Relaxed structures: P-3m1 HfTe2(0001) on R-3 ZnTiO3(0001)

7 cells of HfTe2(0001) on 4 of ZnTiO3(0001), with [1-540] along [1-210]; the film is strained by −3.3% and −3.3% in the plane and +2.6% along its normal. The learned potential PET-MAD placed the film on the substrate, for up to three pairs of terminations. DFT then relaxed up to 6 Å on each side of the interface, with the rest of the substrate held and the rest of the film rigid, and the same atoms of each slab alone.

The interface (14 Hf, 96 O, 28 Te, 32 Ti and 32 Zn atoms), relaxed in r2SCAN+rVV10:
202
Lattice="10.1388 0 0 -5.0694 8.7805 0 0 0 43.2" pbc="T T F"
Zn 5.066 -0.001 6.678
Zn 10.135 -0.001 6.678
Zn 2.531 4.39 6.678
Zn 7.6 4.39 6.678
O 3.213 0.046 6.909
O 8.283 0.046 6.909
O 0.966 1.579 6.911
O 6.035 1.579 6.911
O 3.417 2.761 6.91
O 8.487 2.761 6.91
O 0.679 4.436 6.909
O 5.748 4.436 6.909
O -1.569 5.969 6.911
O 3.501 5.969 6.911
O 0.883 7.151 6.91
O 5.952 7.151 6.91
Ti -0.003 2.925 7.735
Ti 5.067 2.925 7.735
Ti -2.537 7.315 7.735
Ti 2.532 7.315 7.735
Ti 2.533 1.462 8.222
Ti 7.602 1.462 8.222
Ti -0.002 5.852 8.222
Ti 5.067 5.852 8.222
O -0.863 1.6 9.088
O 4.207 1.6 9.088
O 1.575 2.839 9.091
O 6.644 2.839 9.091
O -0.716 4.333 9.09
O 4.353 4.333 9.09
O -3.397 5.991 9.088
O 1.672 5.991 9.088
O -0.96 7.23 9.091
O 4.109 7.23 9.091
O -3.251 8.723 9.09
O 1.819 8.723 9.09
Zn 2.534 4.388 9.951
Zn 7.603 4.388 9.951
Zn -0.001 8.778 9.951
Zn 5.069 8.778 9.951
Zn 0 2.926 10.669
Zn 5.069 2.926 10.669
Zn -2.535 7.316 10.669
Zn 2.534 7.316 10.669
O 3.517 0.088 11.511
O 8.586 0.088 11.511
O 0.852 1.301 11.511
O 5.922 1.301 11.511
O 3.235 3.002 11.511
O 8.304 3.002 11.511
O 0.982 4.478 11.511
O 6.052 4.478 11.511
O -1.682 5.691 11.511
O 3.387 5.691 11.511
O 0.7 7.392 11.511
O 5.77 7.392 11.511
Ti 2.535 1.463 12.326
Ti 7.604 1.463 12.326
Ti 0 5.854 12.326
Ti 5.069 5.854 12.326
Ti 0 0 12.888
Ti 5.069 0 12.888
Ti -2.535 4.39 12.888
Ti 2.535 4.39 12.888
O 1.682 0.163 13.703
O 6.752 0.163 13.703
O 4.087 1.375 13.703
O 9.157 1.375 13.703
O 1.835 2.852 13.703
O 6.904 2.852 13.703
O -0.852 4.553 13.703
O 4.217 4.553 13.703
O 1.552 5.766 13.703
O 6.622 5.766 13.703
O -0.7 7.242 13.703
O 4.369 7.242 13.703
Zn 0 2.927 14.535
Zn 5.069 2.927 14.535
Zn -2.535 7.317 14.535
Zn 2.535 7.317 14.535
Zn 2.535 1.463 15.286
Zn 7.604 1.463 15.286
Zn 0 5.854 15.286
Zn 5.069 5.854 15.286
O 0.7 1.538 16.119
O 5.77 1.538 16.119
O -1.552 3.015 16.119
O 3.517 3.015 16.119
O 0.852 4.227 16.119
O 5.922 4.227 16.119
O -1.835 5.929 16.119
O 3.235 5.929 16.119
O -4.087 7.405 16.119
O 0.982 7.405 16.119
O -1.682 8.618 16.119
O 3.387 8.618 16.119
Ti 0 0 16.934
Ti 5.069 0 16.934
Ti -2.535 4.39 16.934
Ti 2.535 4.39 16.934
Ti 0 2.927 17.495
Ti 5.069 2.927 17.495
Ti -2.535 7.317 17.495
Ti 2.535 7.317 17.495
O -0.7 1.389 18.31
O 4.369 1.389 18.31
O 1.682 3.09 18.31
O 6.752 3.09 18.31
O -0.982 4.302 18.31
O 4.087 4.302 18.31
O -3.235 5.779 18.31
O 1.834 5.779 18.31
O -0.852 7.48 18.31
O 4.217 7.48 18.31
O -3.517 8.693 18.31
O 1.552 8.693 18.31
Zn 2.533 1.463 19.149
Zn 7.605 1.463 19.149
Zn 0 5.854 19.117
Zn 5.069 5.855 19.148
Zn 0 0.001 19.872
Zn 5.067 0.012 19.88
Zn 2.545 4.387 19.88
Zn 7.595 4.384 19.88
O 3.242 0.061 20.736
O 8.319 0.064 20.747
O 0.964 1.544 20.748
O 6.03 1.563 20.747
O 3.406 2.778 20.747
O 8.466 2.778 20.735
O 0.709 4.438 20.703
O 5.771 4.443 20.747
O -1.582 5.947 20.703
O 3.5 5.944 20.735
O 0.87 7.177 20.703
O 5.924 7.175 20.748
Ti 0 2.935 21.607
Ti 5.069 2.928 21.635
Ti -2.529 7.314 21.608
Ti 2.528 7.315 21.606
Ti -0.001 5.854 22.015
Ti 2.539 1.467 22.081
Ti 7.599 1.467 22.081
Ti 5.07 5.85 22.081
O -0.889 1.631 22.927
O 4.184 1.613 22.934
O 1.588 2.835 22.906
O 6.651 2.82 22.934
O -0.674 4.35 22.865
O 4.372 4.353 22.934
O -3.41 5.99 22.907
O 1.639 6.024 22.864
O -0.966 7.189 22.865
O 4.101 7.198 22.926
O -3.213 8.736 22.928
O 1.82 8.74 22.906
Zn 0 0.001 23.187
Zn -2.51 4.386 23.326
Zn 2.526 4.416 23.32
Zn -0.018 8.762 23.322
Te 7.956 0.432 26.014
Te 1.431 1.683 26.012
Te 5.056 2.941 26.005
Te -1.476 4.186 26.023
Te 2.175 5.441 26.021
Te 5.776 6.707 26.013
Te -0.738 7.976 26.021
Hf 5.81 0.879 27.825
Hf -0.731 2.092 27.823
Hf 2.9 3.326 27.823
Hf 6.475 4.624 27.825
Hf -0.006 5.87 27.804
Hf 3.625 7.134 27.823
Hf -2.916 8.386 27.823
Te -0.005 0.019 29.638
Te 3.62 1.263 29.634
Te 7.241 2.541 29.635
Te 0.712 3.788 29.608
Te 4.324 5.037 29.635
Te -2.172 6.294 29.606
Te 1.439 7.539 29.608
Te 7.949 0.426 32.866
Te 1.432 1.68 32.866
Te 5.053 2.935 32.866
Te -1.465 4.189 32.866
Te 2.156 5.443 32.866
Te 5.777 6.698 32.866
Te -0.741 7.952 32.866
Hf 5.779 0.838 34.672
Hf -0.739 2.092 34.672
Hf 2.882 3.346 34.672
Hf 6.504 4.601 34.672
Hf -0.014 5.855 34.672
Hf 3.607 7.109 34.672
Hf -2.911 8.364 34.672
Te 10.121 0.008 36.479
Te 3.603 1.262 36.479
Te 7.224 2.517 36.479
Te 0.706 3.771 36.479
Te 4.327 5.026 36.479
Te -2.191 6.28 36.479
Te 1.43 7.534 36.479

The strained slab of P-3m1 HfTe2(0001) alone (14 Hf and 28 Te atoms), relaxed in r2SCAN+rVV10:
42
Lattice="10.1388 0 0 -5.0694 8.7805 0 0 0 24" pbc="T T F"
Te 7.949 0.439 6.731
Te 1.431 1.694 6.731
Te 5.052 2.948 6.731
Te -1.466 4.202 6.731
Te 2.155 5.457 6.731
Te 5.776 6.711 6.731
Te -0.742 7.965 6.731
Hf 5.78 0.853 8.538
Hf -0.738 2.107 8.538
Hf 2.883 3.361 8.538
Hf 6.504 4.616 8.538
Hf -0.013 5.87 8.538
Hf 3.608 7.124 8.538
Hf -2.91 8.379 8.538
Te 10.125 0.022 10.345
Te 3.607 1.276 10.345
Te 7.228 2.53 10.345
Te 0.71 3.785 10.345
Te 4.331 5.039 10.345
Te -2.187 6.293 10.345
Te 1.435 7.548 10.345
Te 7.96 0.44 13.656
Te 1.442 1.694 13.656
Te 5.063 2.949 13.656
Te -1.455 4.203 13.656
Te 2.166 5.457 13.656
Te 5.788 6.712 13.656
Te -0.73 7.966 13.656
Hf 5.79 0.851 15.461
Hf -0.728 2.106 15.461
Hf 2.893 3.36 15.461
Hf 6.514 4.615 15.461
Hf -0.003 5.869 15.461
Hf 3.617 7.123 15.461
Hf -2.9 8.378 15.461
Te -0.007 0.022 17.269
Te 3.614 1.276 17.269
Te 7.235 2.531 17.269
Te 0.717 3.785 17.269
Te 4.338 5.039 17.269
Te -2.18 6.294 17.269
Te 1.441 7.548 17.269
